Relaxed structures: amorphous Si69La24Ca7 oxynitride with 22% N

A learned potential made each cell by melting and quenching, and DFT then relaxed it at 0 K.

A cell of the glass, with its volume free (Ca3La9N13O47Si25), relaxed in r2SCAN+rVV10:
97
Lattice="11.0429 0 0 0 11.0429 0 0 0 11.0429" pbc="T T T"
O 7.356 3.519 0.031
N 8.397 8.368 0.062
O 11.012 8.449 0.245
O 3.934 4.935 0.504
La 7.535 1.339 0.577
Si 10.703 0.894 0.788
N 9.529 10.685 0.788
Ca 2.807 1.797 0.935
O 1.127 0.396 1.264
Ca 5.927 4.909 1.301
O 5.377 1.833 1.52
N 6.109 7.456 1.472
O 3.416 8.618 1.61
O 9.689 5.693 1.716
O 10.112 1.964 1.92
La 1.308 9.264 2.086
O 1.232 6.194 2.153
Si 4.628 7.777 2.201
O 4.005 6.315 2.728
O 8.051 0.724 2.8
Si 4.996 1.247 2.947
Si 10.732 6.046 2.855
La 8.65 9.364 2.865
O 2.638 4.071 2.989
Si 2.547 5.681 2.972
O 4.92 10.678 2.987
Si 9.547 1.209 3.325
O 3.409 1.691 3.271
O 6.014 4.507 3.443
O 10.454 7.466 3.612
N 10.368 10.746 3.64
O 4.836 8.379 3.854
O 10.804 4.866 4.021
O 2.502 9.947 4.131
N 6.003 1.746 4.245
Si 2.81 2.949 4.174
Si 4.109 9.864 4.18
O 2.121 6.182 4.498
Si 5.779 3.404 4.551
N 9.72 2.259 4.68
Si 10.917 3.462 4.942
N 1.407 2.688 5.024
O 4.154 3.334 5.075
La 6.145 6.563 5.07
O 7.337 10.434 5.074
O 8.003 8.003 5.362
La 0.533 0.272 5.472
Si 6.199 0.553 5.462
N 4.7 10.674 5.615
O 6.614 4.004 5.82
Si 2.842 6.412 5.905
Ca 10.516 6.532 5.928
O 4.222 5.681 6.093
O 2.968 8.015 6.17
Si 7.926 9.385 6.213
O 10.486 4.162 6.412
O 9.482 9.798 6.565
N 6.674 1.274 6.91
La 8.504 2.925 6.912
O 1.727 5.939 7.035
O 0.555 8.703 6.979
O 5.957 7.354 7.191
O 2.4 10.32 7.206
Si 4.007 10.686 7.167
Si 2.135 8.719 7.372
La 4.862 3.747 7.519
O 10.585 1.292 7.628
N 7.144 9.685 7.743
Si 10.153 8.912 7.822
O 4.067 1.112 7.867
O 9.662 7.412 8.004
O 4.551 9.484 8.108
Si 7.014 0.304 8.247
Si 5.914 8.552 8.236
O 6.931 4.156 8.443
Si 2.06 6.22 8.654
O 2.349 7.827 8.722
O 8.381 0.939 8.934
La 0.403 3.35 8.935
Si 10.039 0.604 9.019
O 3.295 5.186 8.963
N 10.15 9.931 9.176
O 9.277 4.351 9.385
O 5.999 0.579 9.527
Si 4.429 1.25 9.528
O 0.803 5.715 9.455
N 4.473 2.923 9.701
Si 7.694 4.472 9.822
O 5.979 8.129 9.791
N 10.632 1.561 10.266
Si 3.439 4.111 10.311
O 3.467 0.43 10.443
O 1.985 3.407 10.549
O 7.363 5.984 10.483
La 9.958 6.418 10.633
Si 9.722 9.375 10.819
Si 6.916 7.593 11.019

A cell of the glass, with its volume free (Ca2La9N13O48Si26), relaxed in r2SCAN+rVV10:
98
Lattice="10.9256 0 0 0 10.9256 0 0 0 10.9256" pbc="T T T"
O 2.55 1.481 0.425
O 9.899 7.828 0.458
Si 1.491 0.301 0.697
N 2.264 9.711 0.766
O 9.345 1.263 0.985
O 9.38 3.772 0.955
O 2.031 5.484 1.122
Si 3.538 8.677 1.15
Si 6.503 5.323 1.287
N 7.262 6.791 1.375
O 4.893 1.054 1.738
O 4.883 9.374 1.825
O 5.016 5.42 1.982
O 7.172 10.225 2.003
La 0.289 8.749 2.117
N 0.719 0.747 2.175
O 7.213 4.169 2.245
O 3.025 7.654 2.326
Si 5.636 10.692 2.436
Si 9.967 1.176 2.495
Si 8.814 3.982 2.483
Si 2.269 6.198 2.532
O 9.336 5.526 2.846
Si 8.186 6.777 2.756
O 8.917 8.246 2.889
Si 8.287 9.751 3.118
Si 4.467 1.688 3.231
O 4.827 3.233 3.317
O 0.931 6.739 3.292
N 9.618 10.674 3.312
N 9.325 2.602 3.382
Si 4.67 4.812 3.459
Si 1.648 0.432 3.612
O 3.179 5.401 3.633
N 2.887 1.579 3.743
O 1.93 9.798 3.741
N 5.498 0.482 3.981
O 1.086 3.678 4.171
O 7.517 6.672 4.244
O 7.528 9.671 4.515
O 5.513 5.148 4.815
O 0.859 1.098 4.94
Si 1.922 2.511 4.854
La 10.889 5.401 5.022
Si 8.732 2.704 5.082
O 5.331 8.202 5.23
O 7.743 1.389 5.318
N 8.187 4.272 5.281
Si 7.071 5.53 5.334
La 2.914 8.29 5.321
Si 6.164 0.882 5.542
Si 6.597 9.038 5.672
La 9.866 10.511 5.941
O 2.099 6.158 5.994
O 5.301 2.096 6.063
O 9.865 2.537 6.25
O 2.532 2.847 6.291
N 0.655 9 6.334
O 7.857 8.436 6.6
N 6.148 10.442 6.599
O 10.034 6.714 6.898
N 6.926 5.941 6.978
La 4.817 3.908 7.173
O 3.731 9.362 7.312
O 0.673 4.618 7.536
Si 1.896 5.71 7.549
Si 0.102 7.889 7.453
Si 7.247 7.395 7.717
La 0.782 2.238 7.905
La 8.914 4.561 7.904
Si 5.212 9.766 7.875
O 10.224 0.258 8.138
O 3.283 5.342 8.283
O 1.425 7.138 8.26
O 5.953 8.276 8.254
O 6.812 3.534 8.498
O 2.608 0.963 8.85
N 10.417 8.62 8.921
O 8.062 7.333 9.182
La 2.391 9.44 9.152
Si 10.004 10.237 9.44
O 5.099 10.318 9.379
O 9.772 2.812 9.601
O 10.058 5.827 9.643
O 1.949 3.338 9.736
N 4.557 2.895 9.813
Si 3.069 2.135 9.926
Si 9.657 7.364 9.868
Si 6.173 3.239 9.956
O 8.535 10.169 10.077
Ca 3.734 5.283 10.512
O 0.328 10.813 10.47
La 6.657 8.939 10.637
O 6.178 4.769 10.715
O 4.005 7.875 10.748
O 7.302 2.382 10.781
Ca 0.391 4.485 10.845
Si 8.914 2.47 10.919

A cell of the glass, with its volume free (Ca3La9N15O50Si28), relaxed in r2SCAN+rVV10:
105
Lattice="11.2542 0 0 0 11.2542 0 0 0 11.2542" pbc="T T T"
La 4.113 9.077 0.021
O 6.006 6.825 0.206
O 5.227 11.142 0.197
Si 3.677 3.849 0.319
O 10.731 4.862 0.259
O 0.603 1.627 0.367
O 4.179 2.273 0.434
N 8.697 7.574 0.426
O 9.055 10.234 0.434
Si 1.06 5.288 0.54
N 2.058 3.873 0.828
La 9.322 1.329 0.961
O 4.573 4.796 1.281
Si 1.36 2.494 1.533
Si 5.351 6.174 1.566
O 4.283 7.373 1.93
O 0.923 6.118 1.96
Ca 8.574 5.274 2.149
O 8.225 2.994 2.178
O 11.241 3.025 2.278
N 3.319 9.84 2.316
O 7.44 0.499 2.464
La 4.553 0.747 2.482
O 2.26 1.586 2.485
O 6.443 5.995 2.7
Ca 8.519 9.743 2.705
Si 3.529 8.377 3.038
O 10.152 0.173 3.224
Si 7.403 1.992 3.165
O 5.902 2.326 3.557
Si 1.206 6.191 3.561
Si 11.245 3.513 3.84
Ca 1.517 11.129 3.849
N 2.363 7.397 3.865
O 9.945 4.521 3.962
O 1.267 4.569 4.063
O 8.63 6.67 4.108
O 8.414 1.952 4.505
O 11.212 6.746 4.467
O 4.494 8.427 4.48
Si 9.848 1.065 4.57
O 3.972 0.494 4.775
N 11.151 2.15 4.811
Si 9.854 5.947 4.814
O 7.622 9.432 4.802
La 6.487 6.822 4.948
O 3.951 3.264 5.202
Si 3.234 7.525 5.374
Si 4.404 1.765 5.694
N 3.903 6.073 5.717
O 9.415 0.064 5.781
O 6.159 4.621 5.881
Si 4.516 4.59 6.013
O 1.414 10.92 6.031
Si 8.487 9.985 6.079
O 5.851 1.426 6.322
O 9.616 5.516 6.365
La 5.167 10.035 6.426
N 2.782 8.511 6.646
O 9.601 8.925 6.601
La 7.596 2.873 6.758
La 1.13 2.633 6.851
O 3.402 1.68 7.015
O 6.09 7.837 6.993
Si 1.889 9.892 7.169
O 7.341 10.316 7.194
O 0.753 4.824 7.455
O 10.193 2.607 7.614
O 4.12 4.231 7.581
Si 10.646 5.718 7.674
N 11.202 7.232 7.935
Si 10.408 8.708 8.034
O 3.197 10.636 8.051
N 0.621 9.684 8.345
La 2.288 6.517 8.383
Si 3.268 0.98 8.481
O 8.226 1.226 8.463
Si 5.997 7.536 8.57
O 4.915 6.311 8.832
Si 9.623 1.888 8.916
N 6.549 3.896 8.869
Si 5.059 4.626 8.865
O 9.788 5.221 8.956
N 1.879 1.667 9.083
O 4.682 1.167 9.278
O 7.355 6.996 9.259
O 5.552 8.952 9.259
N 9.283 9.116 9.259
La 7.476 10.56 9.523
O 10.588 0.796 9.679
O 2.446 8.442 9.928
Si 1.085 9.317 9.963
O 4.003 4.278 10.062
Si 0.916 0.898 10.179
N 9.155 2.975 10.163
Si 7.395 3.405 10.255
Si 9.576 4.61 10.409
O 1.709 6.006 10.561
O 1.558 10.732 10.676
Si 5.292 1.392 10.79
Si 7.577 6.655 10.845
Si 9.58 8.816 10.907
N 6.828 1.979 10.962
N 7.985 4.965 11.04
O 11.235 8.7 11.001

A cell of the glass, with its volume free (Ca3La9N13O47Si25), relaxed in r2SCAN+rVV10:
97
Lattice="11.0415 0 0 0 11.0415 0 0 0 11.0415" pbc="T T T"
O 4.889 4.743 0.062
O 0.347 4.382 0.202
N 0.706 7.631 0.23
La 8.04 9.41 0.232
N 1.298 10.339 0.188
N 3.69 7.239 0.298
N 8.913 6.813 0.375
Si 5.168 8.084 0.661
O 7.817 3.196 0.821
Si 2.018 0.63 0.894
N 10.137 1.928 0.94
Si 0.423 2.919 0.901
O 3.654 0.44 1.004
N 6.363 7.011 1.112
Si 2.151 7.183 1.071
Si 0.676 9.157 1.19
Si 7.914 6.723 1.752
O 2.25 5.796 1.931
O 4.788 9.153 1.858
N 10.283 9.536 1.971
O 1.959 8.468 2.128
Si 4.515 10.732 2.144
O 5.936 0.462 2.268
O 1.468 0.896 2.412
O 0.837 3.488 2.445
Si 7.999 3.608 2.414
La 5.249 5.073 2.463
N 7.806 5.26 2.615
O 8.27 8.026 2.775
Si 2.026 4.511 2.887
O 3.375 3.649 3.006
O 6.634 2.882 3.069
Si 9.847 8.405 3.168
La 10.218 0.847 3.289
O 9.24 3.114 3.309
O 10.624 7.02 3.322
Si 6.606 1.286 3.515
O 3.755 10.694 3.568
O 5.083 6.952 3.834
O 8.004 0.638 3.858
Ca 3.432 8.528 3.872
La 2.776 1.657 4.307
O 1.626 5.1 4.354
La 9.877 5.153 4.354
O 10.092 9.241 4.606
O 5.533 1.306 4.766
O 0.717 1.044 5.339
Si 5.009 6.596 5.417
O 4.894 4.989 5.537
Si 1.634 4.5 5.918
N 3.814 7.646 6.017
O 2.672 3.296 6.105
O 0.088 4.172 6.101
O 1.043 8.069 6.101
Si 10.65 8.936 6.125
Si 5.455 0.824 6.328
O 8.594 5.379 6.27
O 6.35 6.943 6.387
O 3.785 0.833 6.508
Si 2.374 7.321 6.814
O 6.084 10.482 6.783
Si 0.147 0.814 6.867
O 2.131 5.701 6.901
O 9.515 8.004 6.871
N 10.754 10.25 7.133
O 9.902 1.757 7.182
Si 7.399 5.925 7.167
O 6.033 1.993 7.291
La 4.596 4.026 7.569
Ca 9.787 4.017 7.864
Si 3.11 0.739 7.995
O 6.823 4.674 8.011
N 1.4 1.007 8.141
La 8.023 0.83 8.171
La 5.098 8.63 8.152
O 2.577 7.877 8.311
Si 8.806 8.254 8.302
O 7.869 6.909 8.452
O 7.851 9.504 8.647
O 3.522 10.4 8.653
O 0.998 3.571 8.847
O 3.411 2.128 8.897
O 4.8 6.222 8.978
La 1.172 9.45 9.063
N 10.754 5.92 9.247
Si 1.771 2.233 9.345
O 8.782 2.79 9.525
O 9.87 8.393 9.581
Si 0.903 4.927 9.808
O 2.486 5.29 9.979
Ca 7.105 5.265 10.266
Si 3.985 5.846 10.328
Si 10.307 6.964 10.494
O 5.75 8.983 10.468
O 8.115 0.624 10.682
N 1.685 2.086 11.035
Si 8.789 2.114 11.009

A cell of the glass, with its volume free (Ca2La10N14O50Si27), relaxed in r2SCAN+rVV10:
103
Lattice="11.037 0 0 0 11.037 0 0 0 11.037" pbc="T T T"
O 0.088 0.793 0.068
N 6.856 2.099 0.173
O 1.876 5.452 0.173
O 2.608 8.138 0.172
Si 0.927 10.428 0.192
O 4.253 3.97 0.342
N 5.626 7.773 0.291
O 10.733 9.398 0.405
La 8.763 0.403 0.481
N 10.26 3.502 0.531
Si 6.465 9.236 0.473
Si 0.402 2.351 0.654
O 9.861 6.984 0.821
La 4.45 1.188 0.919
Si 3.111 4.874 1.022
Si 9.411 8.534 1.047
O 2.154 10.402 1.294
Si 2.57 8.778 1.632
Si 7.011 2.807 1.698
Si 4.94 7.295 1.742
Si 9.286 3.743 1.844
O 3.878 6.093 1.771
N 7.61 4.47 1.884
O 6.616 9.92 2.005
Ca 0.661 6.148 2.106
O 0.546 1.809 2.183
O 2.245 4.268 2.333
N 8.557 2.196 2.375
O 4.055 8.588 2.376
O 6.279 6.754 2.53
O 5.81 2.282 2.612
O 1.444 8.226 2.629
N 9.159 9.213 2.612
O 10.068 4.615 2.961
O 3.203 2.03 3.186
Si 6.992 5.464 3.201
Si 7.66 9.692 3.239
Si 0.556 1.383 3.726
Si 2.532 3.452 3.712
Si 8.602 1.482 3.912
O 7.668 0.158 3.968
O 4.314 10.983 3.961
O 5.899 4.659 4.145
N 1.474 0.061 4.163
O 10.1 1.007 4.233
O 10.93 6.629 4.205
Si 2.972 0.763 4.339
Si 9.809 5.523 4.311
N 8.202 6.145 4.25
O 1.09 2.855 4.352
O 6.952 8.686 4.353
La 0.063 8.982 4.421
O 4.461 6.816 4.545
N 3.338 4.204 4.939
La 5.415 2.051 5.003
O 8.094 2.586 5.043
Si 4.577 5.304 4.996
La 4.071 8.917 5.103
Si 7.842 7.566 5.191
O 10.114 4.418 5.467
O 3.205 1.543 5.736
O 9.132 8.354 5.735
O 1.844 8.055 5.773
Si 9.097 3.333 6.186
O 5.742 0.344 6.431
O 5.098 5.324 6.604
O 7.052 7.178 6.582
La 1.269 3.319 6.814
N 10.087 2.226 6.908
O 8.173 4.347 7.06
O 8.288 0.189 7.206
O 4.697 8.034 7.156
Si 5.633 6.732 7.304
Si 1.536 8.257 7.345
O 2.009 9.883 7.426
Si 6.685 0.275 7.716
Si 9.535 1.035 7.936
O 11.035 8.08 7.856
La 8.722 8.759 8.126
O 10.611 10.791 8.112
N 1.555 1.527 8.378
O 2.333 7.341 8.426
Si 1.208 10.959 8.369
O 6.543 1.813 8.469
O 10.461 4.651 8.459
Si 8.821 4.872 8.525
O 6.57 9.911 8.517
O 2.708 3.835 8.718
O 5.722 6.369 8.876
O 8.771 6.485 8.923
La 5.075 4 9.142
N 8.941 1.421 9.47
Si 2.5 2.371 9.459
La 4.169 8.649 9.463
N 7.702 4.127 9.585
La 0.462 6.355 9.648
Si 7.613 2.438 9.682
O 3.98 1.779 9.754
O 1.64 10.245 9.8
Ca 7.516 6.279 10.857
O 5.421 10.348 10.904
O 1.868 2.549 10.999
N 8.12 9.01 11.008

A cell of the glass, with its volume free (Ca3La9N13O47Si25), relaxed in r2SCAN+rVV10:
97
Lattice="11.0107 0 0 0 11.0107 0 0 0 11.0107" pbc="T T T"
O 9.142 4.502 0.01
Si 2.511 6.436 0.412
O 1.583 7.756 0.372
O 6.634 5.118 0.502
Si 6.431 9.939 0.635
La 7.782 7.04 0.658
O 8.079 9.778 0.693
O 3.947 1.388 1.038
Si 10.553 1.51 1.142
O 1.221 1.74 1.099
Si 9.717 9.749 1.083
O 7.175 1.887 1.539
La 10.953 4.948 1.519
Si 5.657 1.143 1.609
O 10.175 0.067 1.901
Si 2.552 1.386 1.943
O 2.864 5.983 1.951
N 9.944 2.756 2.159
O 9.699 8.503 2.179
N 5.902 10.513 2.197
Si 8.297 2.483 2.575
O 2.946 8.423 2.7
O 2.34 10.964 2.653
O 8.891 6.147 2.845
O 5.243 1.841 3.105
O 2.691 2.534 3.127
O 7.549 3.913 3.06
O 5.06 6.919 3.143
Si 3.399 6.915 3.191
Si 9.942 7.422 3.416
N 0.345 6.57 3.494
Si 2.732 9.721 3.607
Si 5.818 10.096 3.822
O 6.75 8.713 3.919
O 8.42 1.61 3.978
Si 4.079 2.563 3.988
Si 8.211 5.107 3.958
Si 6.033 7.308 4.366
N 4.195 9.986 4.438
O 4.735 3.896 4.511
Ca 10.63 2.629 4.728
O 7.044 6.044 4.651
N 2.931 6.554 4.745
O 9.275 8.04 4.71
O 1.671 9.5 4.829
Si 1.264 6.348 4.893
O 10.914 0.419 4.954
O 9.01 4.322 5.087
La 8.849 10.209 5.109
N 6.303 0.088 5.195
O 3.974 1.603 5.34
La 6.808 2.661 5.339
O 0.947 4.774 5.407
Si 4.566 0.127 5.661
O 5.399 7.508 5.833
Si 0.732 10.393 5.868
Ca 4.657 5.301 6.125
O 1.584 2.547 6.296
O 0.952 7.233 6.257
Si 1.592 4.128 6.763
N 10.653 9.538 6.809
O 1.885 0.054 6.865
La 3.305 8.355 7.074
Si 6.496 10.859 7.09
O 6.225 3.999 7.214
N 4.751 10.572 7.241
O 2.986 4.721 7.274
Si 10.898 7.949 7.324
O 9.535 7.03 7.38
N 7.679 9.716 7.363
Si 1.287 1.48 7.539
La 7.265 7.374 7.507
N 6.901 1.425 7.574
O 10.708 1.363 7.664
O 0.715 4.088 8.105
Si 6.268 2.81 8.361
O 5.041 7.355 8.433
N 0.671 7.648 8.8
La 9.398 0.07 8.943
O 2.164 1.749 8.859
La 10.25 5.468 9.015
O 4.821 2.617 9.069
Ca 2.92 3.883 9.376
O 7.8 5.902 9.383
La 3.981 0.428 9.479
O 7.35 3.235 9.518
O 3.555 9.108 9.456
Si 4.635 7.963 9.916
Si 7.627 4.546 10.394
Si 0.279 8.049 10.396
O 3.881 6.664 10.605
N 10.503 9.514 10.647
O 9.984 1.446 10.672
O 1.675 5.138 10.863
N 5.929 8.54 10.865
O 5.949 0.373 10.984
O 10.24 6.848 10.995
